Relaxed structures from a DFT study of Ca on Al's site at the inversion domain boundary of the type IDB* on (10-10) in AlN (P63mc)

They can include metastable forms and reference structures, such as a clean host or a free molecule. Learned potentials proposed many of the starting structures, and made any amorphous part.

A guest at one site (Al167CaN168, charge -1), relaxed in r2SCAN:
336
Lattice="9.3213 0 0 0 9.9579 0 0 0 37.7299" pbc="T T T"
N 6.214 3.039 0.847
N 3.139 3.062 0.828
N 9.289 3.062 0.828
Al 3.123 4.94 0.845
Al 9.305 4.94 0.845
N 0.002 8.017 0.843
N 3.104 8.017 0.843
Al 3.111 9.933 0.79
Al 9.316 9.933 0.79
Al 6.214 4.942 0.864
N 6.214 8.025 0.851
Al 6.214 9.925 0.862
N 1.553 0.662 1.431
Al 1.553 2.484 1.695
N 1.553 5.472 1.719
Al 1.553 7.372 1.746
N 4.652 0.545 1.753
N 7.776 0.545 1.753
Al 4.66 2.45 1.758
Al 7.768 2.45 1.758
N 4.664 5.543 1.754
N 7.764 5.543 1.754
Al 4.656 7.443 1.76
Al 7.772 7.443 1.76
Ca 1.553 0.013 3.532
N 1.553 2.996 3.548
N 4.683 3.059 3.538
N 7.745 3.059 3.538
Al 4.675 4.938 3.554
Al 7.753 4.938 3.554
Al 1.553 4.951 3.556
N 1.553 7.73 3.55
N 4.655 8.013 3.557
N 7.773 8.013 3.557
Al 4.68 9.929 3.585
Al 7.748 9.929 3.585
Al 6.214 2.431 4.445
Al 6.214 7.433 4.45
N 6.214 0.541 4.465
Al 3.147 2.476 4.479
Al 9.28 2.476 4.479
N 3.133 5.468 4.478
N 6.214 5.538 4.464
N 9.295 5.468 4.478
Al 3.111 7.365 4.453
Al 9.316 7.365 4.453
N 3.338 0.653 4.615
N 9.09 0.653 4.615
N 6.214 3.035 6.257
N 3.109 3.06 6.297
N 9.319 3.06 6.297
Al 3.112 4.931 6.28
Al 6.214 4.931 6.258
Al 9.316 4.931 6.28
N 3.112 8.019 6.253
N 6.214 8.027 6.254
N 9.315 8.019 6.253
Al 3.148 9.923 6.294
Al 6.214 9.921 6.269
Al 9.28 9.923 6.294
N 1.553 0.524 7.147
Al 1.553 2.449 7.125
Al 4.662 2.439 7.132
Al 7.765 2.439 7.132
N 1.553 5.534 7.135
N 4.669 5.523 7.141
N 7.759 5.523 7.141
Al 4.664 7.443 7.121
Al 7.764 7.443 7.121
Al 1.553 7.453 7.113
N 4.687 0.522 7.202
N 7.741 0.522 7.202
Al 1.553 0.636 9.016
Al 4.67 0.643 9.045
Al 7.757 0.643 9.045
N 1.553 2.554 9.021
N 4.663 2.564 9.029
N 7.764 2.564 9.029
Al 1.553 5.628 9.003
Al 4.662 5.621 9.009
Al 7.765 5.621 9.009
N 1.553 7.547 9.012
N 4.662 7.54 9.016
N 7.766 7.54 9.016
N 0 0.056 9.903
N 3.106 0.056 9.903
N 6.214 0.052 9.927
Al 0.001 3.146 9.868
Al 3.105 3.146 9.868
Al 6.214 3.149 9.877
N 0.001 5.038 9.886
N 3.105 5.038 9.886
N 6.214 5.038 9.894
Al 3.108 8.126 9.867
Al 6.214 8.124 9.873
Al 9.32 8.126 9.867
Al 0.001 0.659 11.682
Al 3.105 0.659 11.682
Al 6.214 0.659 11.696
N 0 2.556 11.683
N 3.106 2.556 11.683
N 6.214 2.557 11.69
Al 0 5.637 11.671
Al 3.106 5.637 11.671
Al 6.214 5.637 11.677
N 0 7.533 11.68
N 3.107 7.533 11.68
N 6.214 7.532 11.685
N 1.553 0.065 12.582
N 4.657 0.066 12.585
N 7.771 0.066 12.585
Al 1.553 3.145 12.565
Al 4.659 3.145 12.567
Al 7.769 3.145 12.567
N 1.553 5.045 12.574
N 4.659 5.045 12.575
N 7.769 5.045 12.575
Al 1.553 8.123 12.563
Al 4.659 8.123 12.565
Al 7.768 8.123 12.565
Al 1.553 0.657 14.363
Al 4.659 0.658 14.366
Al 7.769 0.658 14.366
N 1.553 2.557 14.369
N 4.66 2.557 14.371
N 7.768 2.557 14.371
Al 1.553 5.636 14.358
Al 4.66 5.636 14.359
Al 7.768 5.636 14.359
N 1.553 7.535 14.367
N 4.66 7.535 14.369
N 7.768 7.535 14.369
N 0.001 0.067 15.265
N 3.106 0.067 15.265
N 6.214 0.067 15.264
Al 0 3.147 15.255
Al 3.106 3.147 15.255
Al 6.214 3.147 15.255
N 0 5.046 15.261
N 3.106 5.046 15.261
N 6.214 5.046 15.26
Al 0 8.125 15.254
Al 3.106 8.125 15.254
Al 6.214 8.125 15.254
Al 0 0.657 17.05
Al 3.106 0.657 17.05
Al 6.214 0.657 17.049
Al 0 5.636 17.047
Al 3.107 5.636 17.047
Al 6.214 5.636 17.046
N 0 2.557 17.054
N 3.106 2.557 17.054
N 6.214 2.557 17.054
N 0 7.535 17.053
N 3.107 7.535 17.053
N 6.214 7.535 17.053
N 1.553 0.067 17.948
N 4.66 0.067 17.948
N 7.767 0.067 17.948
Al 1.553 3.147 17.943
Al 4.66 3.147 17.942
Al 7.767 3.147 17.942
N 1.553 5.046 17.946
N 4.66 5.046 17.946
N 7.767 5.046 17.946
Al 1.553 8.125 17.942
Al 4.66 8.125 17.942
Al 7.767 8.125 17.942
Al 1.553 0.656 19.736
Al 4.66 0.656 19.736
Al 7.767 0.656 19.736
N 1.553 2.556 19.738
N 4.66 2.556 19.738
N 7.767 2.556 19.738
Al 1.553 5.635 19.735
Al 4.66 5.635 19.735
Al 7.767 5.635 19.735
N 1.553 7.534 19.738
N 4.66 7.534 19.738
N 7.767 7.534 19.738
N 0 0.066 20.631
N 3.107 0.066 20.631
N 6.214 0.066 20.631
Al 0 3.146 20.629
Al 3.107 3.146 20.629
Al 6.214 3.146 20.629
N 0 5.045 20.631
N 3.107 5.045 20.631
N 6.214 5.045 20.631
Al 0 8.124 20.629
Al 3.107 8.124 20.629
Al 6.214 8.124 20.629
Al 0 0.653 22.424
Al 3.107 0.653 22.424
Al 6.214 0.653 22.424
N 0 2.553 22.422
N 3.107 2.553 22.422
N 6.214 2.553 22.422
Al 0 5.632 22.424
Al 3.107 5.632 22.424
Al 6.214 5.632 22.424
N 0 7.532 22.422
N 3.107 7.532 22.422
N 6.214 7.532 22.422
N 1.553 0.063 23.315
N 4.66 0.063 23.315
N 7.767 0.063 23.315
Al 1.553 3.145 23.312
Al 4.66 3.145 23.312
Al 7.767 3.145 23.312
N 1.553 5.042 23.315
N 4.66 5.042 23.316
N 7.767 5.042 23.316
Al 1.553 8.124 23.311
Al 4.66 8.124 23.312
Al 7.767 8.124 23.312
Al 1.553 0.653 25.116
Al 4.66 0.653 25.116
Al 7.767 0.653 25.116
N 1.553 2.543 25.103
N 4.66 2.543 25.104
N 7.767 2.543 25.104
Al 1.553 5.632 25.116
Al 4.66 5.632 25.117
Al 7.767 5.632 25.117
N 1.553 7.521 25.103
N 4.66 7.521 25.103
N 7.767 7.521 25.103
N 0 0.068 25.973
N 3.106 0.068 25.973
N 6.214 0.068 25.973
Al 0 3.128 25.973
Al 3.107 3.128 25.973
Al 6.214 3.128 25.973
N 0 5.048 25.975
N 3.107 5.048 25.975
N 6.214 5.048 25.975
Al 0 8.106 25.972
Al 3.107 8.106 25.972
Al 6.214 8.106 25.972
N 0 3.027 27.846
N 3.106 3.027 27.846
N 6.214 3.027 27.847
N 0 8.006 27.846
N 3.106 8.006 27.846
N 6.214 8.006 27.846
Al 0 4.947 27.858
Al 3.106 4.947 27.858
Al 6.214 4.947 27.858
Al 0 9.926 27.856
Al 3.106 9.926 27.856
Al 6.214 9.926 27.856
N 1.553 0.554 28.716
N 4.66 0.554 28.714
N 7.768 0.554 28.714
Al 1.553 2.444 28.715
Al 4.66 2.444 28.714
Al 7.768 2.444 28.714
N 1.553 5.533 28.719
N 4.66 5.533 28.718
N 7.768 5.533 28.718
Al 1.553 7.422 28.715
Al 4.66 7.422 28.714
Al 7.768 7.422 28.714
N 1.553 3.037 30.506
N 4.659 3.037 30.505
N 7.769 3.037 30.505
Al 1.553 4.933 30.522
Al 4.66 4.933 30.52
Al 7.768 4.933 30.52
N 1.553 8.015 30.507
N 4.659 8.015 30.505
N 7.768 8.015 30.505
Al 1.553 9.912 30.518
Al 4.659 9.912 30.514
Al 7.769 9.912 30.514
N -0.001 0.547 31.396
N 3.107 0.547 31.396
N 6.214 0.548 31.386
Al 0 2.448 31.409
Al 3.107 2.448 31.409
Al 6.214 2.448 31.404
N 0 5.526 31.402
N 3.107 5.526 31.402
N 6.214 5.526 31.398
Al 0 7.427 31.409
Al 3.107 7.427 31.409
Al 6.214 7.426 31.405
N 0 3.038 33.193
N 3.107 3.038 33.193
N 6.214 3.04 33.186
Al 0 4.937 33.206
Al 3.107 4.937 33.206
Al 6.214 4.936 33.202
N 3.107 8.016 33.193
N 6.214 8.015 33.187
N 9.32 8.016 33.193
Al 3.108 9.917 33.199
Al 6.214 9.914 33.184
Al 9.32 9.917 33.199
N 4.67 0.549 34.067
N 7.758 0.549 34.067
N 1.553 0.55 34.074
Al 1.553 2.448 34.1
Al 4.663 2.449 34.095
Al 7.764 2.449 34.095
N 1.553 5.528 34.09
N 4.662 5.528 34.087
N 7.766 5.528 34.087
Al 1.553 7.429 34.101
Al 4.662 7.425 34.097
Al 7.765 7.425 34.097
N 1.553 3.038 35.885
N 4.666 3.044 35.874
N 7.762 3.044 35.874
Al 1.553 4.939 35.898
Al 4.663 4.94 35.893
Al 7.765 4.94 35.893
N 1.553 8.023 35.881
N 4.667 8.015 35.878
N 7.76 8.015 35.878
Al 1.553 9.926 35.882
Al 4.678 9.914 35.867
Al 7.75 9.914 35.867
N 3.139 0.549 36.714
N 9.289 0.549 36.714
N 6.214 0.551 36.778
Al 3.114 2.444 36.784
Al 9.313 2.444 36.784
Al 6.214 2.453 36.791
N 3.111 5.537 36.772
N 6.214 5.53 36.786
N 9.317 5.537 36.772
Al 3.108 7.435 36.787
Al 6.214 7.429 36.797
Al 9.319 7.435 36.787

A guest at one site (Al167CaN168, charge -1), relaxed in r2SCAN:
336
Lattice="9.3213 0 0 0 9.9579 0 0 0 37.7299" pbc="T T T"
Ca -0.001 0.02 0.839
N 3.129 3.065 0.848
N 6.191 3.065 0.848
N -0.001 3.002 0.857
Al 3.121 4.944 0.862
Al 6.199 4.944 0.862
Al -0.001 4.956 0.864
N -0.001 7.738 0.861
N 3.101 8.019 0.868
N 6.219 8.019 0.868
Al 3.127 9.934 0.892
Al 6.193 9.934 0.893
N 4.66 0.548 1.774
Al 4.66 2.44 1.759
Al 1.594 2.483 1.792
Al 7.726 2.483 1.792
N 1.578 5.476 1.787
N 4.66 5.546 1.774
N 7.742 5.476 1.787
Al 1.557 7.376 1.768
Al 4.66 7.444 1.766
Al 7.763 7.376 1.768
N 1.784 0.658 1.923
N 7.536 0.658 1.923
N 4.66 3.037 3.567
N 1.554 3.062 3.606
N 7.766 3.062 3.606
Al 1.558 4.942 3.583
Al 4.66 4.942 3.562
Al 7.762 4.942 3.583
N 1.559 8.017 3.569
N 4.66 8.028 3.571
N 7.761 8.017 3.569
Al 1.595 9.934 3.599
Al 4.66 9.935 3.574
Al 7.725 9.934 3.599
Al -0.001 7.439 4.45
N -0.001 0.545 4.48
N 3.133 0.548 4.534
N 6.187 0.548 4.534
Al -0.001 2.444 4.459
Al 3.108 2.439 4.464
Al 6.211 2.439 4.464
N -0.001 5.542 4.475
N 3.115 5.535 4.479
N 6.205 5.535 4.479
Al 3.11 7.432 4.458
Al 6.21 7.432 4.458
N -0.001 3.044 6.273
N 3.111 3.046 6.275
N 6.209 3.046 6.275
Al -0.001 4.934 6.261
Al 3.109 4.934 6.266
Al 6.211 4.934 6.266
N -0.001 8.025 6.265
N 3.108 8.019 6.273
N 6.212 8.019 6.273
Al -0.001 9.915 6.268
Al 3.116 9.909 6.296
Al 6.204 9.909 6.296
Al 1.554 2.457 7.125
Al 4.66 2.454 7.134
Al 7.766 2.457 7.125
N 1.553 5.516 7.139
N 4.66 5.515 7.146
N 7.767 5.516 7.139
Al 1.551 7.435 7.121
Al 4.66 7.432 7.128
Al 7.769 7.435 7.121
N 1.551 0.535 7.152
N 4.66 0.533 7.177
N 7.769 0.535 7.152
Al 1.552 0.638 9.017
Al 4.66 0.641 9.032
Al 7.768 0.638 9.017
N 1.553 2.557 9.018
N 4.66 2.56 9.026
N 7.767 2.557 9.018
Al 1.553 5.615 9.008
Al 4.66 5.614 9.013
Al 7.767 5.615 9.008
N 1.553 7.535 9.014
N 4.66 7.534 9.019
N 7.767 7.535 9.014
N -0.001 0.051 9.893
N 3.104 0.051 9.897
N 6.216 0.051 9.897
Al -0.001 3.142 9.868
Al 3.105 3.143 9.871
Al 6.215 3.143 9.871
N -0.001 5.031 9.887
N 3.105 5.032 9.889
N 6.215 5.032 9.889
Al -0.001 8.12 9.867
Al 3.106 8.12 9.868
Al 6.214 8.12 9.868
Al -0.001 0.654 11.676
Al 3.105 0.654 11.679
Al 6.215 0.654 11.679
N -0.001 2.551 11.678
N 3.106 2.551 11.68
N 6.214 2.551 11.68
Al -0.001 5.633 11.672
Al 3.106 5.633 11.674
Al 6.214 5.633 11.674
N -0.001 7.529 11.676
N 3.106 7.529 11.678
N 6.214 7.529 11.678
N 1.552 0.061 12.574
N 4.66 0.062 12.573
N 7.768 0.061 12.574
Al 1.552 3.141 12.563
Al 4.66 3.14 12.563
Al 7.768 3.141 12.563
N 1.552 5.041 12.571
N 4.66 5.041 12.57
N 7.768 5.041 12.571
Al 1.552 8.119 12.562
Al 4.66 8.119 12.562
Al 7.768 8.119 12.562
Al 1.552 0.654 14.359
Al 4.66 0.654 14.359
Al 7.768 0.654 14.359
N 1.553 2.553 14.364
N 4.66 2.553 14.364
N 7.767 2.553 14.364
Al 1.553 5.632 14.357
Al 4.66 5.632 14.356
Al 7.767 5.632 14.357
N 1.553 7.531 14.363
N 4.66 7.531 14.363
N 7.767 7.531 14.363
N -0.001 0.063 15.258
N 3.106 0.063 15.257
N 6.214 0.063 15.257
Al -0.001 3.143 15.252
Al 3.106 3.143 15.252
Al 6.214 3.143 15.252
N -0.001 5.042 15.256
N 3.106 5.042 15.256
N 6.214 5.042 15.256
Al -0.001 8.122 15.252
Al 3.106 8.122 15.251
Al 6.214 8.122 15.251
Al -0.001 0.654 17.045
Al 3.106 0.654 17.045
Al 6.214 0.654 17.045
N -0.001 2.553 17.048
N 3.106 2.553 17.048
N 6.214 2.553 17.048
Al -0.001 5.633 17.044
Al 3.106 5.633 17.044
Al 6.214 5.633 17.044
N -0.001 7.532 17.047
N 3.106 7.532 17.047
N 6.214 7.532 17.047
N 1.553 0.064 17.941
N 4.66 0.064 17.941
N 7.767 0.064 17.941
Al 1.553 3.143 17.939
Al 4.66 3.143 17.939
Al 7.767 3.143 17.939
N 1.553 5.043 17.94
N 4.66 5.043 17.94
N 7.767 5.043 17.94
Al 1.553 8.122 17.939
Al 4.66 8.122 17.939
Al 7.767 8.122 17.939
Al 1.553 0.653 19.732
Al 4.66 0.653 19.732
Al 7.767 0.653 19.732
N 1.553 2.553 19.732
N 4.66 2.553 19.732
N 7.767 2.553 19.732
Al 1.553 5.632 19.732
Al 4.66 5.632 19.732
Al 7.767 5.632 19.732
N 1.553 7.531 19.732
N 4.66 7.531 19.732
N 7.767 7.531 19.732
N -0.001 0.063 20.624
N 3.106 0.063 20.625
N 6.214 0.063 20.625
Al -0.001 3.143 20.626
Al 3.106 3.143 20.626
Al 6.214 3.143 20.626
N -0.001 5.042 20.625
N 3.106 5.042 20.625
N 6.214 5.042 20.625
Al -0.001 8.121 20.625
Al 3.106 8.121 20.626
Al 6.214 8.121 20.626
Al -0.001 0.65 22.42
Al 3.106 0.65 22.42
Al 6.214 0.65 22.42
N -0.001 2.551 22.416
N 3.106 2.551 22.416
N 6.214 2.551 22.416
Al -0.001 5.629 22.42
Al 3.106 5.629 22.421
Al 6.214 5.629 22.421
N -0.001 7.53 22.416
N 3.106 7.53 22.416
N 6.214 7.53 22.416
N 1.553 0.061 23.308
N 4.66 0.061 23.308
N 7.767 0.061 23.308
Al 1.553 3.143 23.309
Al 4.66 3.143 23.309
Al 7.767 3.143 23.309
N 1.553 5.04 23.309
N 4.66 5.039 23.309
N 7.767 5.04 23.309
Al 1.553 8.122 23.308
Al 4.66 8.122 23.308
Al 7.767 8.122 23.308
Al 1.552 0.651 25.112
Al 4.66 0.651 25.112
Al 7.768 0.651 25.112
N 1.552 2.541 25.098
N 4.66 2.541 25.098
N 7.768 2.541 25.098
Al 1.553 5.63 25.114
Al 4.66 5.63 25.114
Al 7.767 5.63 25.114
N 1.552 7.519 25.097
N 4.66 7.519 25.097
N 7.768 7.519 25.097
N -0.001 0.066 25.967
N 3.106 0.065 25.965
N 6.214 0.065 25.965
Al -0.001 3.126 25.971
Al 3.106 3.126 25.97
Al 6.214 3.126 25.97
N -0.001 5.046 25.97
N 3.106 5.046 25.969
N 6.214 5.046 25.969
Al -0.001 8.104 25.97
Al 3.106 8.104 25.968
Al 6.214 8.104 25.968
N -0.001 3.027 27.842
N 3.105 3.027 27.841
N 6.215 3.027 27.841
N -0.001 8.005 27.842
N 3.106 8.005 27.84
N 6.214 8.005 27.84
Al 3.105 9.926 27.849
Al 6.215 9.926 27.849
Al -0.001 4.947 27.857
Al 3.106 4.947 27.855
Al 6.214 4.947 27.855
Al -0.001 9.926 27.853
N 1.553 0.555 28.708
N 4.66 0.556 28.698
N 7.767 0.555 28.708
Al 1.553 2.444 28.713
Al 4.66 2.445 28.709
Al 7.767 2.444 28.713
N 1.553 5.534 28.714
N 4.66 5.533 28.71
N 7.767 5.534 28.714
Al 1.553 7.423 28.713
Al 4.66 7.422 28.709
Al 7.767 7.423 28.713
N 1.553 3.039 30.502
N 4.66 3.041 30.495
N 7.767 3.039 30.502
Al 1.553 4.936 30.521
Al 4.66 4.935 30.516
Al 7.767 4.936 30.521
N 1.554 8.018 30.502
N 4.66 8.016 30.496
N 7.766 8.017 30.502
Al 1.554 9.915 30.513
Al 4.66 9.913 30.498
Al 7.766 9.915 30.513
N -0.001 0.552 31.384
N 3.116 0.551 31.376
N 6.204 0.551 31.376
Al -0.001 2.451 31.408
Al 3.11 2.452 31.403
Al 6.21 2.452 31.403
N -0.001 5.53 31.4
N 3.108 5.53 31.396
N 6.212 5.53 31.396
Al -0.001 7.432 31.409
Al 3.109 7.428 31.405
Al 6.211 7.428 31.405
N -0.001 3.041 33.194
N 3.112 3.047 33.184
N 6.208 3.047 33.184
Al -0.001 4.942 33.208
Al 3.109 4.943 33.203
Al 6.211 4.943 33.203
N -0.001 8.026 33.19
N 3.114 8.018 33.187
N 6.206 8.018 33.187
Al -0.001 9.929 33.192
Al 3.124 9.917 33.176
Al 6.196 9.917 33.176
N 1.585 0.553 34.023
N 7.735 0.553 34.023
N 4.66 0.554 34.087
Al 1.561 2.448 34.094
Al 7.759 2.448 34.094
Al 4.66 2.456 34.1
N 1.557 5.54 34.082
N 4.66 5.533 34.096
N 7.763 5.54 34.082
Al 1.555 7.438 34.097
Al 4.66 7.433 34.106
Al 7.765 7.438 34.097
Al 1.558 9.937 35.828
Al 7.762 9.937 35.828
N 4.66 3.044 35.886
N 1.585 3.067 35.867
N 7.735 3.067 35.867
Al 1.569 4.945 35.885
Al 4.66 4.946 35.903
Al 7.751 4.945 35.885
N 1.55 8.022 35.883
N 4.66 8.03 35.891
N 7.77 8.022 35.883
Al 4.66 9.929 35.901
N -0.001 0.667 36.468
Al -0.001 2.489 36.734
N 3.098 0.55 36.792
N 6.222 0.55 36.792
Al 3.106 2.455 36.797
Al 6.214 2.455 36.797
N -0.001 5.478 36.758
N 3.11 5.548 36.793
N 6.21 5.548 36.793
Al -0.001 7.378 36.787
Al 3.102 7.448 36.801
Al 6.218 7.448 36.801

A guest at one site (Al167CaN168, charge -1), relaxed in r2SCAN:
336
Lattice="9.3213 0 0 0 9.9579 0 0 0 37.7299" pbc="T T T"
N 0 3.041 0.859
N 3.107 3.041 0.86
N 6.214 3.041 0.86
Al 0 4.94 0.862
Al 3.107 4.94 0.862
Al 6.214 4.94 0.862
N 0 8.02 0.859
N 3.107 8.02 0.86
N 6.214 8.02 0.86
Al 0 9.919 0.861
Al 3.107 9.919 0.862
Al 6.214 9.919 0.862
N 1.553 0.552 1.752
N 4.661 0.552 1.752
N 7.768 0.552 1.752
Al 1.553 2.451 1.756
Al 4.661 2.451 1.756
Al 7.768 2.451 1.756
N 1.553 5.53 1.753
N 4.661 5.53 1.753
N 7.768 5.53 1.753
Al 1.553 7.429 1.757
Al 4.661 7.429 1.757
Al 7.768 7.429 1.757
N 1.553 3.043 3.544
N 4.661 3.042 3.544
N 7.768 3.043 3.544
N 1.553 8.021 3.544
N 4.661 8.021 3.545
N 7.768 8.021 3.544
Al 1.553 9.922 3.55
Al 4.661 9.922 3.55
Al 7.768 9.922 3.55
Al 1.553 4.943 3.551
Al 4.661 4.943 3.552
Al 7.768 4.943 3.551
N 0 0.553 4.436
N 3.106 0.553 4.434
N 6.215 0.553 4.434
Al 0 2.45 4.44
Al 3.106 2.45 4.438
Al 6.215 2.45 4.438
N 0 5.532 4.439
N 3.107 5.533 4.437
N 6.215 5.533 4.437
Al 0 7.429 4.441
Al 3.107 7.429 4.439
Al 6.215 7.429 4.439
N 0 3.052 6.227
N 3.105 3.053 6.224
N 6.216 3.053 6.224
Al 0 4.941 6.246
Al 3.106 4.942 6.244
Al 6.215 4.942 6.244
N 0 8.031 6.228
N 3.106 8.031 6.226
N 6.215 8.031 6.226
Al 0 9.92 6.243
Al 3.106 9.92 6.24
Al 6.215 9.92 6.24
N 1.554 0.548 7.093
N 7.767 0.548 7.093
N 4.661 0.552 7.083
Al 1.554 2.467 7.101
Al 4.661 2.471 7.095
Al 7.768 2.467 7.101
N 1.553 5.525 7.099
N 4.661 5.524 7.095
N 7.768 5.525 7.099
Al 1.553 7.445 7.104
Al 4.661 7.444 7.099
Al 7.768 7.445 7.104
Al 1.555 0.642 8.982
Al 4.661 0.645 8.966
Al 7.767 0.642 8.982
N 1.554 2.564 8.972
N 4.661 2.566 8.964
N 7.767 2.564 8.972
Al 1.553 5.623 8.99
Al 4.661 5.623 8.985
Al 7.768 5.623 8.99
N 1.554 7.542 8.973
N 4.661 7.54 8.967
N 7.768 7.542 8.973
N 0 0.054 9.829
N 3.116 0.055 9.822
N 6.205 0.055 9.822
Al 0 3.144 9.847
Al 3.109 3.147 9.843
Al 6.212 3.147 9.843
N 0 5.035 9.846
N 3.109 5.035 9.842
N 6.212 5.035 9.842
Al 0 8.125 9.848
Al 3.11 8.124 9.842
Al 6.211 8.124 9.842
Al 0 0.645 11.64
Al 3.125 0.657 11.624
Al 6.196 0.657 11.624
N 0 2.545 11.633
N 3.114 2.554 11.63
N 6.207 2.554 11.63
N 0 7.53 11.638
N 3.113 7.524 11.627
N 6.209 7.524 11.627
Al 0 5.632 11.656
Al 3.11 5.63 11.651
Al 6.212 5.63 11.651
N 1.586 0.06 12.466
N 4.661 0.059 12.53
N 7.736 0.06 12.466
Al 1.555 3.131 12.539
Al 4.661 3.137 12.548
Al 7.766 3.131 12.539
N 1.557 5.03 12.525
N 4.661 5.037 12.54
N 7.764 5.03 12.525
Al 1.561 8.122 12.536
Al 4.661 8.113 12.542
Al 7.76 8.122 12.536
Al 1.558 0.633 14.272
Al 4.661 0.641 14.345
Al 7.763 0.633 14.272
N 1.551 2.548 14.326
N 4.661 2.54 14.334
N 7.77 2.548 14.326
Al 1.57 5.625 14.329
Al 4.661 5.624 14.347
Al 7.752 5.625 14.329
N 1.586 7.503 14.31
N 4.661 7.526 14.329
N 7.736 7.503 14.31
N 0 9.902 14.91
N 3.099 0.062 15.235
N 6.223 0.062 15.235
Al 3.103 3.121 15.244
Al 6.219 3.121 15.244
Al 0 3.192 15.23
N 3.111 5.021 15.237
N 6.211 5.021 15.237
N 0 5.092 15.201
Al 0 8.08 15.177
Al 3.107 8.114 15.241
Al 6.215 8.114 15.241
Ca 0 0.591 17.011
N 3.102 2.549 17.041
N 6.22 2.549 17.041
N 0 2.831 17.034
Al 0 5.613 17.037
Al 3.122 5.625 17.035
Al 6.2 5.625 17.035
N 3.129 7.504 17.021
N 6.192 7.504 17.021
N 0 7.567 17.03
Al 3.127 0.635 17.065
Al 6.194 0.635 17.065
N 4.661 0.063 17.946
Al 4.661 3.124 17.94
Al 1.557 3.192 17.942
Al 7.764 3.192 17.942
N 4.661 5.022 17.947
Al 4.661 8.128 17.932
N 1.579 5.092 17.96
N 7.742 5.092 17.96
Al 1.594 8.085 17.966
Al 7.727 8.085 17.966
N 1.785 9.911 18.096
N 7.536 9.911 18.096
Al 4.661 0.633 19.745
N 4.661 2.54 19.744
N 1.559 2.551 19.742
N 7.762 2.551 19.742
Al 4.661 5.626 19.734
N 4.661 7.53 19.74
Al 1.595 0.635 19.771
Al 7.726 0.635 19.771
Al 1.558 5.627 19.755
Al 7.763 5.627 19.755
N 1.555 7.506 19.779
N 7.766 7.506 19.779
Al 0 3.126 20.628
Al 3.111 3.132 20.636
Al 6.211 3.132 20.636
N 0 5.025 20.648
Al 0 8.12 20.637
Al 3.109 8.125 20.642
Al 6.212 8.125 20.642
N 0 0.064 20.653
N 3.133 0.061 20.706
N 6.188 0.061 20.706
N 3.115 5.032 20.652
N 6.206 5.032 20.652
Al 0 0.648 22.436
N 0 2.549 22.442
N 3.109 2.554 22.45
N 6.212 2.554 22.45
Al 0 5.628 22.429
Al 3.11 5.628 22.434
Al 6.211 5.628 22.434
N 0 7.53 22.448
N 3.111 7.527 22.449
N 6.21 7.527 22.449
Al 3.117 0.653 22.463
Al 6.204 0.653 22.463
Al 1.552 3.146 23.321
Al 4.661 3.149 23.328
Al 7.769 3.146 23.321
N 1.553 5.043 23.338
N 4.661 5.043 23.345
N 7.768 5.043 23.338
Al 1.555 8.124 23.323
Al 4.661 8.125 23.331
Al 7.766 8.124 23.323
N 1.552 0.063 23.35
N 4.661 0.063 23.375
N 7.769 0.063 23.35
Al 1.552 0.659 25.135
Al 4.661 0.661 25.149
Al 7.769 0.659 25.135
N 1.553 2.549 25.13
N 7.768 2.549 25.13
N 4.661 2.55 25.136
Al 1.553 5.638 25.127
Al 4.661 5.639 25.132
Al 7.768 5.638 25.127
N 1.554 7.527 25.132
N 4.661 7.526 25.138
N 7.767 7.527 25.132
N 0 0.077 26.008
N 3.104 0.078 26.012
N 6.217 0.078 26.012
Al 0 3.136 25.986
Al 3.106 3.137 25.988
Al 6.216 3.137 25.988
N 0 5.056 26.001
N 3.106 5.056 26.002
N 6.216 5.056 26.002
Al 0 8.115 25.987
Al 3.106 8.115 25.99
Al 6.215 8.115 25.99
N 0 3.037 27.875
N 3.107 3.037 27.876
N 6.215 3.037 27.876
Al 0 4.957 27.871
Al 3.107 4.957 27.872
Al 6.215 4.957 27.872
N 0 8.015 27.877
N 3.107 8.015 27.879
N 6.215 8.015 27.879
Al 0 9.934 27.876
Al 3.106 9.934 27.879
Al 6.216 9.934 27.879
N 4.661 0.563 28.75
Al 1.553 2.452 28.729
Al 4.661 2.452 28.729
Al 7.768 2.452 28.729
N 1.553 5.541 28.747
N 4.661 5.541 28.747
N 7.768 5.541 28.747
Al 1.553 7.43 28.731
Al 4.661 7.43 28.731
Al 7.768 7.43 28.731
N 1.553 0.563 28.75
N 7.769 0.563 28.75
N 1.553 3.043 30.536
N 4.661 3.043 30.536
N 7.768 3.043 30.536
Al 1.553 4.939 30.534
Al 4.661 4.939 30.534
Al 7.768 4.939 30.534
N 1.553 8.021 30.537
N 4.661 8.021 30.537
N 7.768 8.021 30.537
Al 1.553 9.918 30.537
Al 4.661 9.918 30.536
Al 7.768 9.918 30.537
N 0 0.553 31.431
N 3.107 0.553 31.43
N 6.214 0.553 31.43
Al 0 2.453 31.423
Al 3.107 2.453 31.423
Al 6.214 2.453 31.423
N 0 5.531 31.429
N 3.107 5.531 31.429
N 6.214 5.531 31.429
Al 0 7.432 31.424
Al 3.107 7.432 31.423
Al 6.214 7.432 31.423
N 0 3.041 33.221
N 3.107 3.041 33.22
N 6.214 3.041 33.22
Al 0 4.94 33.218
Al 3.107 4.94 33.217
Al 6.214 4.94 33.217
N 0 8.02 33.221
N 3.107 8.02 33.221
N 6.214 8.02 33.221
Al 0 9.919 33.219
Al 3.107 9.919 33.218
Al 6.214 9.919 33.218
N 1.554 0.551 34.114
N 4.661 0.551 34.114
N 7.768 0.551 34.114
Al 1.554 2.451 34.112
Al 4.661 2.451 34.112
Al 7.768 2.451 34.112
N 1.554 5.53 34.113
N 4.661 5.53 34.113
N 7.768 5.53 34.114
Al 1.554 7.429 34.112
Al 4.661 7.429 34.112
Al 7.768 7.429 34.112
N 1.554 3.04 35.905
N 4.661 3.04 35.905
N 7.768 3.04 35.905
Al 1.554 4.939 35.904
Al 4.661 4.939 35.904
Al 7.768 4.939 35.904
N 1.554 8.019 35.905
N 4.661 8.019 35.905
N 7.768 8.019 35.905
Al 1.554 9.918 35.905
Al 4.661 9.918 35.905
Al 7.768 9.918 35.905
N 0 0.551 36.798
N 3.107 0.551 36.798
N 6.214 0.551 36.798
Al 0 2.45 36.799
Al 3.107 2.45 36.799
Al 6.214 2.45 36.799
N 0 5.53 36.798
N 3.107 5.53 36.798
N 6.214 5.53 36.798
Al 0 7.429 36.799
Al 3.107 7.429 36.8
Al 6.214 7.429 36.8
